Relaxed point defects in SrTiO3 (Pm-3m)

Each is one defect in a periodic cell, named by the atoms that it adds and removes. Nearby atoms may have rearranged, and its site needn't be the most stable one. Unless it was free, the lattice is the bulk crystal's, which may come from another functional.

Po in place of one Ti atom (O36PoSr12Ti11, charge +2), loosely relaxed in r2SCAN:
60
Lattice="3.907 7.8141 3.907 3.907 3.907 -7.8141 -3.907 7.8141 -3.907" pbc="T T T"
O 0.003 9.771 -9.761
Po 1.951 13.673 -9.769
Sr -0.007 7.807 -7.8
O 1.967 9.765 -7.822
Sr -0.042 11.686 -7.767
Sr 3.947 11.69 -7.771
O 1.926 13.654 -7.788
Sr 3.952 15.648 -7.767
Ti -1.963 9.76 -5.959
O -0.006 5.876 -5.856
Ti 1.854 5.853 -5.869
O 3.878 5.85 -5.897
O 1.959 7.812 -5.865
O -0.003 9.765 -5.886
O 3.913 9.784 -5.854
Ti 5.83 9.839 -5.89
O 1.946 11.723 -5.851
O 3.91 13.668 -5.876
Ti 5.859 13.674 -5.86
O 1.96 15.629 -5.86
O 5.851 15.628 -5.858
O 5.859 7.845 -5.834
Ti 1.939 9.767 -5.848
O 0.003 13.677 -5.836
Ti 1.96 13.68 -5.762
Sr 0.04 11.756 -3.957
Sr 0.014 3.9 -3.913
O 1.957 5.87 -3.912
Sr 0.048 7.778 -3.948
Sr 3.856 7.847 -3.867
O -1.926 9.788 -3.934
O 1.949 9.758 -3.902
O 5.871 9.78 -3.91
Sr 3.89 11.726 -3.902
O 1.97 13.672 -3.902
O 5.84 13.669 -3.913
O 1.96 3.905 -1.964
O -0.006 5.843 -1.96
Ti 1.966 5.859 -1.967
O -1.952 7.781 -1.981
O 1.948 7.816 -1.95
O 3.912 9.751 -1.959
Ti 5.915 9.767 -2.01
O 1.969 11.722 -1.959
O -0.004 13.671 -1.961
O 1.945 15.627 -1.955
O -0.003 1.959 -1.94
Ti -1.926 5.788 -1.925
O 0.026 9.777 -1.918
Ti 2.051 9.772 -1.945
O 5.843 11.719 -1.949
Ti 1.897 13.673 -1.898
Sr -0.042 3.935 -0.042
O 1.939 5.862 0.007
Sr 3.911 7.819 -0.015
O 1.972 9.772 0.005
O 5.843 9.77 -0.006
O 1.942 13.662 0.002
O 1.963 7.813 1.951
Sr 3.861 7.794 3.862

Po in place of one Ti atom (O36PoSr12Ti11), loosely relaxed in r2SCAN:
60
Lattice="3.907 7.8141 3.907 3.907 3.907 -7.8141 -3.907 7.8141 -3.907" pbc="T T T"
O 0.002 9.761 -9.675
O 1.917 7.79 -9.63
Sr 3.842 7.848 -7.86
O 2.101 9.915 -7.844
Sr -0.081 11.634 -7.809
Sr 3.953 15.661 -7.762
O 1.693 13.356 -7.688
O 3.776 5.797 -6.181
O 0.036 9.72 -6.084
O 3.91 13.632 -6.057
O 1.978 7.81 -6.006
O 1.989 15.603 -6.039
Ti 1.908 5.865 -5.898
Ti -1.968 9.774 -5.903
Ti 1.926 9.789 -5.863
Ti 5.84 9.797 -5.88
O -0.01 5.896 -5.751
O 3.908 9.821 -5.761
Ti 1.966 13.691 -5.843
O 1.893 3.895 -5.689
O -1.973 7.803 -5.72
O 1.942 11.687 -5.653
O -0.011 13.699 -5.68
O 5.834 7.955 -5.504
O -1.615 9.996 -4.053
Sr 0.041 7.766 -3.972
Sr 0.022 3.922 -3.92
O 2.088 6.006 -3.925
Sr 3.853 7.861 -3.872
O 1.82 9.592 -3.897
O 5.957 10.004 -3.886
Sr 3.893 11.715 -3.915
Sr 0.084 11.81 -3.948
O 5.644 13.532 -3.942
O 2.08 13.796 -3.908
Sr 3.899 15.618 -3.913
O -1.906 7.669 -2.287
O 1.988 3.904 -2.164
O 0.018 5.782 -2.065
O 3.93 9.692 -2.082
O 2.018 11.699 -2.131
O 0.013 13.657 -2.06
Ti -1.932 5.818 -1.95
Ti 1.975 5.858 -1.973
Po -1.941 9.761 -1.961
Ti 5.87 9.79 -1.996
Ti 2.004 9.78 -1.949
Ti 1.942 13.675 -1.938
O 0.027 1.98 -1.759
O 1.952 7.781 -1.811
O 0.153 9.778 -1.606
O 1.83 5.672 0.021
Sr 0.054 7.766 0.029
Sr 3.918 7.818 -0.02
O 5.751 9.611 -0.019
O 2.207 9.898 0.026
O 1.876 13.443 -0.034
O 2.009 7.828 1.793
Ti 1.954 9.759 1.936
Sr 3.877 7.781 3.836

Po in place of one Ti atom (O36PoSr12Ti11, charge +1, atomic moments summing to 1 μB), loosely relaxed in r2SCAN:
60
Lattice="3.907 7.8141 3.907 3.907 3.907 -7.8141 -3.907 7.8141 -3.907" pbc="T T T"
Po 1.953 13.675 -9.766
O -0.007 9.767 -9.665
O 1.923 7.808 -9.641
Sr 3.854 7.855 -7.858
O 2.072 9.917 -7.838
Sr -0.08 11.641 -7.782
Sr 3.951 15.663 -7.752
O 1.683 13.417 -7.739
O 3.821 5.844 -6.169
O 1.956 7.823 -5.988
O 0.009 9.747 -6.03
O 3.899 13.654 -6.042
O 1.965 15.617 -6.008
Ti 1.891 5.859 -5.879
Ti -1.975 9.752 -5.911
Ti 5.833 9.809 -5.884
Ti 1.926 9.778 -5.845
O 3.904 9.804 -5.757
Ti 1.974 13.688 -5.811
O 1.92 3.908 -5.718
O -0.006 5.894 -5.747
O -1.967 7.824 -5.713
O 1.945 11.711 -5.691
O -0.012 13.695 -5.692
O 5.846 7.899 -5.551
Sr 0.047 7.766 -3.952
O -1.685 10.023 -3.982
Sr 0.016 3.912 -3.914
O 2.087 5.993 -3.922
Sr 3.859 7.86 -3.864
O 1.818 9.634 -3.892
O 5.949 9.946 -3.889
Sr 3.889 11.715 -3.901
Sr 0.08 11.8 -3.94
O 5.66 13.555 -3.931
O 2.075 13.795 -3.908
Sr 3.898 15.622 -3.898
O -1.941 7.729 -2.263
O 1.96 3.916 -2.124
O 0.001 5.823 -2.057
O 3.911 9.733 -2.068
O 1.986 11.719 -2.097
O 0.006 13.673 -2.057
Ti 1.98 5.848 -1.97
Ti 5.886 9.777 -1.995
Ti -1.927 5.818 -1.931
Ti 2.015 9.768 -1.936
Ti 1.927 13.664 -1.913
O 0.006 1.974 -1.772
O 1.95 7.804 -1.826
O 0.085 9.783 -1.645
O 1.834 5.71 0.024
Sr 0.051 7.772 0.043
Sr 3.914 7.819 -0.009
O 5.738 9.646 0
O 2.153 9.887 0.023
O 1.863 13.495 -0.018
O 1.981 7.819 1.826
Ti 1.953 9.767 1.953
Sr 3.86 7.777 3.843
